Relaxed structures: Immm Na2PtO2(011) on I-42m Cu2HgSiTe4(103)

4 cells of Na2PtO2(011) on 1 of Cu2HgSiTe4(103), with [100] along [010]; the film is strained by +5.0% and −2.4% in the plane and −1.0% along its normal. The learned potential PET-MAD placed the film on the substrate, for up to three pairs of terminations. DFT then relaxed up to 6 Å on each side of the interface, with the rest of the substrate held and the rest of the film rigid, and the same atoms of each slab alone.

The interface (14 Cu, 7 Hg, 40 Na, 40 O, 20 Pt, 7 Si and 28 Te atoms), relaxed in r2SCAN+rVV10:
156
Lattice="6.1213 0 0 -3.0606 10.9123 0 0 0 56" pbc="T T F"
Te 1.306 1.284 6.587
Te -1.535 8.102 7.402
Si -2.622 10.261 7.723
Te 4.919 4.153 8.224
Hg 3.11 2.075 8.628
Cu 3.493 6.19 8.615
Te 1.556 10.506 9.23
Cu -0.131 8.555 9.516
Te 1.352 6.487 9.864
Si 0.013 4.392 10.412
Te 1.434 2.368 10.966
Cu -0.013 0.267 11.215
Te -1.427 9.257 11.624
Hg 3.061 6.984 12.061
Te 4.719 4.725 12.509
Cu 3.061 2.815 12.888
Te 4.463 0.69 13.128
Si 0 9.559 13.715
Te 1.402 7.516 14.302
Cu 0 5.391 14.542
Te 1.659 3.481 14.921
Hg 0 1.222 15.369
Te -1.402 9.876 15.817
Cu 3.061 7.966 16.196
Te 4.463 5.84 16.436
Si 3.061 3.797 17.023
Te 4.463 1.754 17.61
Cu 0 10.541 17.85
Te 1.659 8.631 18.229
Hg 0 6.373 18.677
Te 1.659 4.114 19.125
Cu 0 2.204 19.504
Te 1.402 0.079 19.744
Si 3.061 8.948 20.331
Te -1.658 6.905 20.917
Cu 3.061 4.779 21.157
Te 4.719 2.87 21.536
Hg 3.061 0.611 21.984
Te 1.658 9.264 22.433
Cu 0 7.355 22.811
Te 1.402 5.229 23.052
Si 0 3.186 23.638
Te 1.417 1.153 24.213
Cu 3.056 9.95 24.473
Te -1.424 7.998 24.805
Hg 3.056 5.732 25.309
Te 4.713 3.468 25.754
Cu 2.893 1.669 26.237
Te 1.326 10.435 26.315
Si 0.021 8.296 26.875
Cu 0.52 3.95 27.283
Te 1.443 6.28 27.615
Hg 0.524 0.107 27.852
Te 1.947 2.342 28.515
Te -1.372 8.581 28.942
Cu 2.811 7.013 29.591
Na 4.693 4.684 30.689
Na 1.522 4.632 30.78
Na 0.096 10.424 30.837
Na 3.143 10.393 30.912
O 3.116 6.264 31.374
O 0.058 6.234 31.551
O 4.677 0.869 31.713
O 1.612 0.847 31.799
Pt 1.574 7.52 31.992
Pt -1.469 7.487 32.069
Pt 0.083 2.128 32.183
Pt 3.144 2.124 32.191
O 3.11 8.769 32.539
O 4.67 3.419 32.578
O 0.065 8.717 32.607
O 1.615 3.396 32.655
Na 0.068 4.914 33.447
Na 3.145 4.943 33.4
Na -1.46 10.283 33.476
Na 1.591 10.329 33.465
Na 1.61 2.53 34.793
Na 4.664 2.543 34.775
Na 0.066 7.966 34.811
Na 3.132 7.976 34.777
O 0.074 4.113 35.6
O 3.135 4.121 35.584
O -1.458 9.555 35.603
O 1.604 9.559 35.594
Pt -1.456 5.36 36.124
Pt 1.604 5.36 36.124
Pt -2.987 10.816 36.124
Pt 0.074 10.816 36.124
O 1.603 1.136 36.678
O 4.663 1.136 36.678
O 0.073 6.592 36.678
O 3.133 6.592 36.678
Na 0.074 2.754 37.434
Na 3.135 2.754 37.434
Na -1.456 8.21 37.434
Na 1.604 8.21 37.434
Na 1.603 0.435 38.854
Na 4.664 0.435 38.854
Na 0.073 5.891 38.854
Na 3.133 5.891 38.854
O 0.075 2.049 39.609
O 3.136 2.049 39.609
O -1.455 7.505 39.609
O 1.606 7.505 39.609
Pt 1.604 3.279 40.165
Pt 4.665 3.279 40.165
Pt 0.074 8.735 40.165
Pt 3.135 8.735 40.165
O 0.073 4.512 40.719
O 3.133 4.512 40.719
O -1.458 9.968 40.719
O 1.603 9.968 40.719
Na 0.074 0.673 41.474
Na 3.135 0.673 41.474
Na -1.456 6.129 41.474
Na 1.604 6.129 41.474
Na 0.073 3.811 42.895
Na 3.133 3.811 42.895
Na -1.458 9.267 42.895
Na 1.603 9.267 42.895
O -1.455 5.424 43.649
O 1.606 5.424 43.649
O -2.985 10.88 43.649
O 0.075 10.88 43.649
Pt 1.604 1.199 44.206
Pt 4.665 1.199 44.206
Pt 0.074 6.655 44.206
Pt 3.135 6.655 44.206
O 0.073 2.431 44.76
O 3.133 2.431 44.76
O -1.458 7.887 44.76
O 1.603 7.887 44.76
Na 1.602 4.047 45.531
Na 4.662 4.047 45.531
Na 0.071 9.504 45.531
Na 3.132 9.504 45.531
Na 0.061 1.713 46.898
Na 3.122 1.713 46.898
Na -1.469 7.169 46.898
Na 1.591 7.169 46.898
O 1.596 3.305 47.72
O 4.657 3.305 47.72
O 0.066 8.761 47.72
O 3.127 8.761 47.72
Pt 0.066 4.562 48.245
Pt 3.126 4.562 48.245
Pt -1.465 10.018 48.245
Pt 1.596 10.018 48.245
O 0.066 0.353 48.779
O 3.127 0.353 48.779
O -1.464 5.809 48.779
O 1.597 5.809 48.779
Na 1.599 1.858 49.452
Na 4.66 1.858 49.452
Na 0.069 7.314 49.452
Na 3.129 7.314 49.452

The strained slab of Immm Na2PtO2(011) alone (40 Na, 40 O and 20 Pt atoms), relaxed in r2SCAN+rVV10:
100
Lattice="6.1213 0 0 -3.0606 10.9123 0 0 0 32" pbc="T T F"
Na 1.619 4.784 6.734
Na 4.679 4.783 6.734
Na 0.087 10.24 6.733
Na 3.148 10.239 6.734
O 1.617 0.815 7.395
O 4.678 0.815 7.396
O 0.088 6.271 7.396
O 3.149 6.271 7.397
Pt 0.087 2.072 7.908
Pt 3.147 2.072 7.908
Pt -1.442 7.528 7.908
Pt 1.619 7.528 7.908
O 1.617 3.327 8.441
O 4.678 3.326 8.441
O 0.088 8.783 8.441
O 3.149 8.783 8.441
Na 0.087 4.901 9.283
Na 3.147 4.901 9.283
Na -1.441 10.358 9.283
Na 1.62 10.358 9.283
Na 1.613 2.548 10.618
Na 4.674 2.548 10.618
Na 0.083 8.005 10.618
Na 3.143 8.004 10.618
O 0.082 4.143 11.426
O 3.143 4.143 11.426
O -1.448 9.599 11.426
O 1.613 9.599 11.426
Pt -1.448 5.396 11.951
Pt 1.613 5.396 11.951
Pt -2.978 10.853 11.951
Pt 0.082 10.853 11.951
O 1.611 1.173 12.506
O 4.672 1.173 12.506
O 0.081 6.629 12.506
O 3.142 6.629 12.506
Na 0.083 2.791 13.261
Na 3.143 2.791 13.261
Na -1.448 8.247 13.261
Na 1.613 8.247 13.261
Na 1.611 0.472 14.681
Na 4.672 0.472 14.681
Na 0.081 5.928 14.681
Na 3.142 5.928 14.681
O 0.084 2.085 15.436
O 3.144 2.085 15.436
O -1.447 7.541 15.436
O 1.614 7.541 15.436
Pt 1.613 3.316 15.992
Pt 4.673 3.316 15.992
Pt 0.082 8.772 15.992
Pt 3.143 8.772 15.992
O 0.081 4.548 16.546
O 3.142 4.548 16.546
O -1.449 10.004 16.546
O 1.611 10.004 16.546
Na 0.083 0.71 17.301
Na 3.143 0.71 17.301
Na -1.448 6.166 17.301
Na 1.613 6.166 17.301
Na 0.081 3.847 18.722
Na 3.142 3.847 18.722
Na -1.449 9.303 18.722
Na 1.611 9.303 18.722
O 0.084 0.004 19.476
O 3.144 0.004 19.476
O -1.447 5.461 19.476
O 1.614 5.461 19.476
Pt 1.613 1.235 20.032
Pt 4.673 1.235 20.032
Pt 0.082 6.691 20.032
Pt 3.143 6.691 20.032
O 0.081 2.468 20.587
O 3.142 2.468 20.587
O -1.449 7.924 20.587
O 1.611 7.924 20.587
Na 1.61 4.084 21.358
Na 4.671 4.084 21.358
Na 0.08 9.54 21.358
Na 3.14 9.54 21.358
Na 0.07 1.75 22.725
Na 3.13 1.75 22.725
Na -1.461 7.206 22.725
Na 1.6 7.206 22.725
O 1.605 3.342 23.547
O 4.666 3.342 23.547
O 0.075 8.798 23.547
O 3.135 8.798 23.547
Pt 0.074 4.598 24.072
Pt 3.135 4.598 24.072
Pt -1.456 10.054 24.072
Pt 1.604 10.054 24.072
O 0.075 0.39 24.606
O 3.136 0.39 24.606
O -1.455 5.846 24.606
O 1.605 5.846 24.606
Na 1.607 1.895 25.279
Na 4.668 1.895 25.279
Na 0.077 7.351 25.279
Na 3.138 7.351 25.279

The interface (14 Cu, 7 Hg, 40 Na, 40 O, 20 Pt, 7 Si and 28 Te atoms), relaxed in r2SCAN+rVV10:
156
Lattice="6.1213 0 0 -3.0606 10.9123 0 0 0 56" pbc="T T F"
Te 1.863 9.787 6.506
Te 2.043 5.284 6.98
Cu 3.159 0.348 7.278
Hg 0.484 7.435 7.595
Te 1.195 1.51 8.101
Cu 0.477 4.053 8.403
Si 3.102 10.211 8.648
Te -1.694 8.099 9.238
Cu 2.829 5.99 9.312
Te 4.631 4.17 9.924
Hg 3.065 1.802 10.257
Te 1.664 10.469 10.752
Cu -0.017 8.563 11.122
Te 1.398 6.445 11.398
Si 0 4.408 11.965
Te 1.402 2.365 12.552
Cu 0 0.24 12.792
Te -1.402 9.243 13.171
Hg 3.061 6.984 13.619
Te 4.719 4.725 14.067
Cu 3.061 2.815 14.446
Te 4.463 0.69 14.686
Si 0 9.559 15.273
Te 1.402 7.516 15.86
Cu 0 5.391 16.1
Te 1.659 3.481 16.479
Hg 0 1.222 16.927
Te -1.402 9.876 17.375
Cu 3.061 7.966 17.754
Te 4.463 5.84 17.994
Si 3.061 3.797 18.581
Te 4.463 1.754 19.167
Cu 0 10.541 19.408
Te 1.659 8.631 19.786
Hg 0 6.373 20.234
Te 1.659 4.114 20.683
Cu 0 2.204 21.061
Te 1.402 0.079 21.302
Si 3.061 8.948 21.888
Te -1.658 6.905 22.475
Cu 3.061 4.779 22.715
Te 4.719 2.87 23.094
Hg 3.026 0.656 23.565
Te 1.628 9.295 23.966
Cu 0.06 7.32 24.296
Te 1.43 5.211 24.616
Si -0.007 3.207 25.219
Te 1.371 1.126 25.806
Cu 3.089 9.875 25.966
Te -1.385 7.996 26.287
Hg 3.106 5.761 26.88
Cu 3.476 1.407 27.111
Te 4.792 3.519 27.361
Te 1.586 10.293 27.995
Si -0.073 8.382 28.445
Te 1.332 6.36 28.948
Na -0.371 4.263 30.699
Na -1.974 9.642 30.696
Na 2.678 4.299 30.837
Na 1.124 9.753 30.965
O 1.142 2.835 31.677
O 4.203 2.855 31.719
O -0.415 8.285 31.822
O 2.666 8.298 31.874
Pt -0.388 1.612 32.178
Pt 2.67 1.609 32.175
Pt -1.932 7.034 32.246
Pt 1.127 7.047 32.269
O 1.14 0.336 32.594
O -0.402 5.754 32.614
O 4.2 0.366 32.677
O 2.656 5.77 32.672
Na 1.12 4.241 33.496
Na 4.2 4.253 33.512
Na -0.411 9.749 33.529
Na 2.683 9.769 33.545
Na 1.137 1.192 34.842
Na -0.394 6.635 34.849
Na 4.194 1.193 34.863
Na 2.659 6.637 34.862
O 1.132 5.051 35.664
O 4.195 5.054 35.669
O -0.398 10.517 35.673
O 2.665 10.521 35.68
Pt -0.397 3.809 36.202
Pt 2.664 3.809 36.202
Pt -1.927 9.265 36.202
Pt 1.133 9.265 36.202
O 1.132 2.576 36.756
O 4.193 2.576 36.756
O -0.398 8.033 36.756
O 2.662 8.033 36.756
Na 2.664 0.959 37.511
Na 5.725 0.959 37.511
Na 1.134 6.415 37.511
Na 4.194 6.415 37.511
Na 1.132 3.277 38.932
Na 4.193 3.277 38.932
Na -0.398 8.733 38.932
Na 2.662 8.733 38.932
O -0.396 1.664 39.686
O 2.665 1.664 39.686
O -1.926 7.12 39.686
O 1.135 7.12 39.686
Pt 1.133 0.433 40.242
Pt 4.194 0.433 40.242
Pt -0.397 5.889 40.242
Pt 2.664 5.889 40.242
O 1.132 4.657 40.796
O 4.193 4.657 40.796
O -0.398 10.113 40.796
O 2.662 10.113 40.796
Na -0.397 3.039 41.552
Na 2.664 3.039 41.552
Na -1.927 8.495 41.552
Na 1.134 8.495 41.552
Na 1.132 5.358 42.972
Na 4.193 5.358 42.972
Na -0.398 10.814 42.972
Na 2.662 10.814 42.972
O -0.396 3.745 43.727
O 2.665 3.745 43.727
O -1.926 9.201 43.727
O 1.135 9.201 43.727
Pt 1.133 2.514 44.283
Pt 4.194 2.514 44.283
Pt -0.397 7.97 44.283
Pt 2.664 7.97 44.283
O 2.662 1.282 44.837
O 5.723 1.282 44.837
O 1.132 6.738 44.837
O 4.193 6.738 44.837
Na -0.4 5.121 45.608
Na 2.661 5.121 45.608
Na -1.93 10.578 45.608
Na 1.131 10.578 45.608
Na -0.41 2 46.975
Na 2.651 2 46.975
Na -1.94 7.456 46.975
Na 1.121 7.456 46.975
O 1.126 0.408 47.797
O 4.186 0.408 47.797
O -0.405 5.864 47.797
O 2.656 5.864 47.797
Pt 1.125 4.607 48.323
Pt 4.186 4.607 48.323
Pt -0.405 10.063 48.323
Pt 2.655 10.063 48.323
O -0.404 3.36 48.856
O 2.656 3.36 48.856
O -1.935 8.816 48.856
O 1.126 8.816 48.856
Na 1.128 1.855 49.529
Na 4.189 1.855 49.529
Na -0.402 7.311 49.529
Na 2.658 7.311 49.529
